Relaxed structures: C2/c GdNbO4(010) on I4/mmm CaO2(001)

2 cells of GdNbO4(010) on 5 of CaO2(001), with [102] along [120]; the film is strained by +3.9% and −4.7% in the plane and +0.9% along its normal. The learned potential PET-MAD placed the film on the substrate, for up to three pairs of terminations. DFT then relaxed up to 6 Å on each side of the interface, with the rest of the substrate held and the rest of the film rigid, and the same atoms of each slab alone.

The interface (30 Ca, 16 Gd, 16 Nb and 124 O atoms), relaxed in r2SCAN+rVV10:
186
Lattice="3.2731 6.5462 0 -6.5462 3.2731 0 0 0 56" pbc="T T F"
O -3.276 3.264 7.19
O -0.002 3.264 7.19
O -3.276 6.537 7.19
O -0.003 6.537 7.19
O -3.276 9.81 7.19
Ca -1.639 1.629 8.012
Ca -4.912 4.902 8.012
Ca -1.639 4.902 8.012
Ca 1.634 4.902 8.012
Ca -1.639 8.175 8.012
O -3.273 3.267 8.699
O 0 3.267 8.699
O -3.273 6.54 8.699
O 0 6.54 8.699
O -3.273 9.813 8.699
O -1.651 1.641 10.552
O -4.924 4.914 10.552
O -1.651 4.914 10.552
O 1.622 4.914 10.552
O -1.651 8.188 10.552
Ca -3.283 3.274 11.313
Ca -0.01 3.274 11.313
Ca -3.283 6.547 11.313
Ca -0.01 6.547 11.313
Ca 3.264 6.547 11.313
O -1.637 1.637 12.049
O -4.91 4.91 12.049
O -1.637 4.91 12.049
O 1.637 4.91 12.049
O -1.637 8.183 12.049
O 0 0 13.862
O -3.273 3.273 13.862
O 0 3.273 13.862
O -3.273 6.546 13.862
O 0 6.546 13.862
Ca -1.637 1.637 14.614
Ca -4.91 4.91 14.614
Ca -1.637 4.91 14.614
Ca 1.637 4.91 14.614
Ca -1.637 8.183 14.614
O 0 0 15.366
O -3.273 3.273 15.366
O 0 3.273 15.366
O -3.273 6.546 15.366
O 0 6.546 15.366
O -1.637 1.637 17.179
O -4.91 4.91 17.179
O -1.637 4.91 17.179
O 1.637 4.91 17.179
O -1.637 8.183 17.179
Ca 0 0 17.931
Ca -3.273 3.273 17.931
Ca 0 3.273 17.931
Ca -3.273 6.546 17.931
Ca 0 6.546 17.931
O -1.637 1.637 18.683
O -4.91 4.91 18.683
O -1.637 4.91 18.683
O 1.637 4.91 18.683
O -1.637 8.183 18.683
O 0 0 20.496
O -3.273 3.273 20.496
O 0 3.273 20.496
O -3.273 6.546 20.496
O 0 6.546 20.496
Ca 1.652 4.935 21.056
Ca -1.639 8.159 21.082
Ca -4.905 4.896 21.273
Ca -1.626 1.578 21.391
Ca -1.641 4.959 21.368
O -3.31 3.211 21.981
O 0.072 3.374 21.985
O 0.003 6.541 21.996
O -3.323 6.586 21.998
O -3.236 9.751 21.993
O -1.674 1.808 23.732
O -5.198 4.526 23.839
O -1.924 5.201 23.794
Ca 0.068 3.174 24.273
Ca -3.196 3.365 24.305
O 1.744 4.885 24.823
O -1.416 8.202 25.089
O -1.518 1.653 25.198
O -1.463 4.787 25.159
O -4.796 4.976 25.213
Ca -3.091 6.522 25.328
Ca -6.394 3.286 25.36
Ca 0.17 6.479 25.708
O 1.898 4.919 26.32
O -1.536 7.843 26.535
O -2.166 1.197 27.647
O -5.882 3.652 27.625
O -0.654 5.027 27.627
O -3.506 5.897 27.599
Gd 1.214 3.886 28.409
Gd -4.05 2.359 28.464
Nb -0.757 0.761 28.724
Nb -2.074 5.497 28.683
O -0.088 2.353 29.515
O -2.746 3.926 29.494
O 2.132 5.593 29.502
O -1.695 7.182 29.529
O -2.466 1.337 30.298
O -5.268 3.276 30.3
O -0.382 4.929 30.298
O -4.147 6.263 30.291
Gd -1.434 3.139 31.312
Nb -4.716 4.779 31.27
Nb 0.192 6.408 31.278
Gd -3.077 8.038 31.312
O 0.331 1.926 32.284
O -3.211 4.349 32.273
O 1.695 5.968 32.283
O -1.303 6.848 32.293
O -2.408 1.928 33.129
O -5.385 2.705 33.127
O -0.475 4.342 33.127
O -4.045 6.837 33.129
Gd -0.624 0.679 34.061
Gd -2.261 5.588 34.061
Nb -3.898 2.315 34.173
Nb 1.012 3.952 34.173
O 0.48 2.4 35.104
O -3.363 3.866 35.105
O 1.546 5.502 35.105
O -1.157 7.309 35.104
O -1.973 1.58 35.837
O -5.821 3.05 35.836
O -0.911 4.686 35.836
O -3.609 6.489 35.837
Nb -1.442 3.133 36.767
Nb -3.078 8.043 36.767
Gd -4.715 4.77 36.88
Gd 0.195 6.406 36.88
O 0.046 2.743 37.812
O -2.928 3.526 37.815
O 1.982 5.163 37.815
O -1.59 7.652 37.812
O -2.112 1.069 38.683
O -5.681 3.564 38.685
O -0.772 5.201 38.685
O -3.748 5.979 38.683
Gd -3.897 2.315 39.617
Gd 1.013 3.952 39.617
Nb -0.625 0.678 39.729
Nb -2.261 5.588 39.729
O -0.09 2.229 40.66
O -2.793 4.036 40.66
O 2.117 5.673 40.66
O -1.727 7.139 40.66
O -2.548 1.413 41.392
O -5.246 3.216 41.393
O -0.336 4.853 41.393
O -4.184 6.323 41.392
Nb -4.715 4.769 42.323
Nb 0.195 6.406 42.323
Gd -1.442 3.133 42.435
Gd -3.078 8.043 42.435
O 0.346 1.89 43.37
O -3.227 4.379 43.368
O 1.683 6.016 43.368
O -1.291 6.8 43.37
O -2.374 1.904 44.203
O -5.419 2.727 44.203
O -0.51 4.364 44.203
O -4.011 6.813 44.203
Gd -0.623 0.679 45.158
Nb -3.897 2.315 45.199
Nb 1.013 3.952 45.199
Gd -2.259 5.588 45.158
O 0.495 2.416 46.14
O -3.375 3.852 46.136
O 1.535 5.489 46.136
O -1.142 7.325 46.14
O -1.992 1.549 46.953
O -5.793 3.079 46.953
O -0.884 4.715 46.953
O -3.628 6.459 46.953
Nb -1.433 3.13 47.864
Gd -4.709 4.768 47.859
Gd 0.201 6.405 47.859
Nb -3.069 8.04 47.864
O 0.001 2.531 48.841
O -2.867 3.731 48.838
O 2.043 5.368 48.838
O -1.635 7.44 48.841

The strained slab of C2/c GdNbO4(010) alone (16 Gd, 16 Nb and 64 O atoms), relaxed in r2SCAN+rVV10:
96
Lattice="3.2731 6.5462 0 -6.5462 3.2731 0 0 0 34.56" pbc="T T F"
O -2.032 1.259 6.635
O -5.763 3.36 6.634
O -0.854 4.997 6.634
O -3.668 6.169 6.635
Nb -0.624 0.673 7.643
Gd -3.898 2.309 7.573
Gd 1.012 3.946 7.573
Nb -2.261 5.582 7.643
O -0.053 2.257 8.546
O -2.832 3.998 8.546
O 2.078 5.635 8.546
O -1.69 7.167 8.546
O -2.542 1.383 9.337
O -5.252 3.236 9.336
O -0.343 4.872 9.336
O -4.179 6.292 9.337
Gd -1.442 3.127 10.346
Nb -4.716 4.764 10.281
Nb 0.194 6.401 10.281
Gd -3.079 8.037 10.346
O 0.333 1.912 11.302
O -3.217 4.344 11.301
O 1.693 5.981 11.301
O -1.303 6.822 11.302
O -2.408 1.921 12.161
O -5.385 2.699 12.159
O -0.475 4.335 12.159
O -4.045 6.831 12.161
Gd -0.624 0.672 13.092
Gd -2.26 5.582 13.092
Nb -3.897 2.309 13.205
Nb 1.012 3.945 13.205
O 0.48 2.393 14.136
O -3.363 3.859 14.136
O 1.547 5.496 14.136
O -1.156 7.303 14.136
O -1.973 1.573 14.869
O -5.821 3.043 14.868
O -0.911 4.68 14.868
O -3.609 6.483 14.869
Nb -1.442 3.127 15.799
Nb -3.078 8.036 15.799
Gd -4.715 4.763 15.911
Gd 0.195 6.4 15.911
O 0.047 2.736 16.843
O -2.927 3.52 16.846
O 1.982 5.157 16.846
O -1.59 7.646 16.843
O -2.112 1.062 17.715
O -5.681 3.558 17.716
O -0.771 5.194 17.716
O -3.748 5.972 17.715
Gd -3.897 2.309 18.648
Gd 1.013 3.945 18.648
Nb -0.624 0.672 18.761
Nb -2.261 5.582 18.761
O -0.09 2.223 19.692
O -2.793 4.03 19.692
O 2.117 5.667 19.692
O -1.727 7.133 19.692
O -2.548 1.407 20.424
O -5.246 3.21 20.425
O -0.336 4.846 20.425
O -4.184 6.316 20.424
Nb -4.715 4.763 21.355
Nb 0.195 6.4 21.355
Gd -1.441 3.127 21.467
Gd -3.078 8.036 21.467
O 0.346 1.884 22.402
O -3.227 4.373 22.399
O 1.683 6.009 22.399
O -1.291 6.793 22.402
O -2.374 1.897 23.235
O -5.419 2.721 23.234
O -0.509 4.357 23.234
O -4.011 6.807 23.235
Gd -0.622 0.672 24.189
Nb -3.897 2.309 24.23
Nb 1.013 3.945 24.23
Gd -2.259 5.582 24.189
O 0.495 2.409 25.171
O -3.374 3.846 25.167
O 1.535 5.482 25.167
O -1.142 7.319 25.171
O -1.992 1.543 25.985
O -5.793 3.072 25.984
O -0.883 4.709 25.984
O -3.628 6.452 25.985
Nb -1.432 3.123 26.896
Gd -4.709 4.762 26.891
Gd 0.201 6.398 26.891
Nb -3.069 8.033 26.896
O 0.002 2.524 27.872
O -2.867 3.725 27.869
O 2.043 5.361 27.869
O -1.635 7.434 27.872
